Relaxed crystal structures

Zn2SiO4 (Pbca), relaxed in r2SCAN:
{"group": "Pbca", "cell": {"a": 6.108, "b": 10.905, "c": 9.677}, "sites": [["Zn", "8c", 0.0563, 0.1594, 0.185], ["Zn", "8c", 0.1539, 0.5634, 0.9193], ["Si", "8c", 0.1371, 0.6246, 0.6196], ["O", "8c", 0.0758, 0.1359, 0.9814], ["O", "8c", 0.0971, 0.5132, 0.7301], ["O", "8c", 0.1495, 0.0987, 0.5231], ["O", "8c", 0.1686, 0.7489, 0.7148]]}

SrGa2O4 (P21/c), relaxed in r2SCAN:
{"group": "P2_1/c", "cell": {"a": 8.387, "b": 8.99, "c": 10.687, "beta": 93.98}, "sites": [["Sr", "4e", 0.0041, 0.2119, 0.3692], ["Sr", "4e", 0.4639, 0.7374, 0.151], ["Ga", "4e", 0.1777, 0.0559, 0.1402], ["Ga", "4e", 0.2201, 0.5645, 0.3697], ["Ga", "4e", 0.2945, 0.1078, 0.6206], ["Ga", "4e", 0.3043, 0.5948, 0.8901], ["O", "4e", 0.0212, 0.0114, 0.8203], ["O", "4e", 0.1524, 0.2439, 0.076], ["O", "4e", 0.2173, 0.5647, 0.0419], ["O", "4e", 0.2261, 0.7495, 0.2926], ["O", "4e", 0.2594, 0.5859, 0.5395], ["O", "4e", 0.2829, 0.0792, 0.2983], ["O", "4e", 0.3516, 0.0585, 0.7859], ["O", "4e", 0.4903, 0.161, 0.5669]]}
